Relaxed structures from a DFT study of anatase TiO2 with 4 In for Ti and 2 O vacancies in 8 formula units; lowest arrangement found, stress-free

They can include metastable forms, forms that only their symmetry keeps from distorting, and reference structures, such as a clean host or a free molecule. Many lattices were held, and may come from another functional. Learned potentials proposed many of the starting structures, and made any amorphous part.

A crystal, started in the anatase structure (In2Ti2O7), relaxed in PBEsol with the lattice free:
{"group": "C2/m", "cell": {"a": 6.472, "b": 9.069, "c": 5.206, "beta": 100.63}, "sites": [["In", "4g", 0, 0.1881, 0], ["O", "2d", 0, 0.5, 0.5], ["O", "4i", 0.0704, 0, 0.2732], ["O", "8j", 0.2322, 0.3301, 0.2066], ["Ti", "4i", 0.2494, 0, 0.6008]]}

A crystal, started in the anatase structure (In2Ti2O7), relaxed in r2SCAN+rVV10 with the lattice free:
{"group": "C2/m", "cell": {"a": 6.489, "b": 9.02, "c": 5.192, "beta": 100.62}, "sites": [["In", "4h", 0, 0.189, 0.5], ["O", "2b", 0, 0.5, 0], ["O", "4i", 0.0708, 0, 0.7721], ["O", "8j", 0.2331, 0.3292, 0.7082], ["Ti", "4i", 0.2494, 0, 0.0993]]}

A crystal, started in the anatase structure (In2Ti2O7), relaxed in LDA with the lattice free:
{"group": "C2/m", "cell": {"a": 6.42, "b": 8.967, "c": 5.161, "beta": 100.49}, "sites": [["In", "4g", 0, 0.1888, 0], ["O", "2d", 0, 0.5, 0.5], ["O", "4i", 0.0691, 0, 0.2722], ["O", "8j", 0.2329, 0.329, 0.2079], ["Ti", "4i", 0.2481, 0, 0.5996]]}
